Relaxed surfaces of KDyCdTe3 (Cmcm)

Miller indices refer to the conventional cell with roughly a = 4.5 Å, b = 15.6 Å, c = 11.7 Å. A slab's termination, or an adsorbate's site, needn't be the most stable one. Unless it was free, the lattice is the bulk crystal's, which may come from another functional.

A (010) slab (4 Cd, 4 Dy, 4 K and 12 Te atoms), relaxed in r2SCAN+rVV10:
24
Lattice="4.451 0 0 0 11.6942 0 0 0 30.8988" pbc="T T F"
K 0 2.924 8.184
Te 2.225 0.595 9.507
Te 2.225 5.253 9.507
Te 0 8.771 10.334
Cd 2.225 2.924 11.066
Dy 0 5.911 11.596
Dy 0 11.63 11.596
Cd 2.225 8.771 12.078
Te 0 2.924 12.791
Te 2.225 6.443 13.65
Te 2.225 11.098 13.65
K 0 8.771 15.359
K 2.225 2.924 15.54
Te 0 0.596 17.249
Te 0 5.251 17.249
Te 2.225 8.771 18.107
Cd 0 2.924 18.821
Dy 2.225 0.064 19.303
Dy 2.225 5.783 19.303
Cd 0 8.771 19.833
Te 2.225 2.924 20.565
Te 0 6.442 21.391
Te 0 11.1 21.391
K 2.225 8.771 22.714

A (041) slab (6 Cd, 6 Dy, 6 K and 18 Te atoms), relaxed in r2SCAN+rVV10 with the first 19 atoms held:
36
Lattice="4.451 0 0 2.2255 24.639 0 0 0 29.595" pbc="T T F"
Te 2.225 15.261 12.082
Te 2.225 0.537 12.249
Dy 2.225 18.414 12.301
Te 4.451 11.651 12.354
Te 2.225 21.567 12.521
K 4.451 3.294 13.144
Te 4.451 7.219 13.823
Cd 4.451 15.817 13.758
Dy 2.225 12.864 14.141
Cd 4.451 9.911 14.523
Te 4.451 18.508 14.458
K 4.451 22.433 15.137
Te 2.225 4.161 15.76
Te 4.451 14.076 15.927
Te 4.451 0.551 16.032
Dy 2.225 7.313 15.98
Te 2.225 10.466 16.199
K 2.225 16.832 16.823
Cd 4.451 4.716 17.436
K 2.225 20.274 8.117
Te 4.451 22.96 8.708
Te 4.451 18.419 10.074
Dy 2.225 23.928 10.739
Cd 4.451 21.088 10.83
K 2.225 9.09 11.828
Te 2.225 20.748 17.395
Dy 2.225 1.607 17.865
Te 4.451 7.427 18.121
Cd 2.225 23.402 18.243
Te 4.451 17.496 19.456
Te 4.451 2.983 19.603
Dy 4.451 20.796 19.608
Te 4.451 23.98 19.892
K 2.225 5.586 20.206
Cd 2.225 18.378 20.783
Te 2.225 20.907 21.725
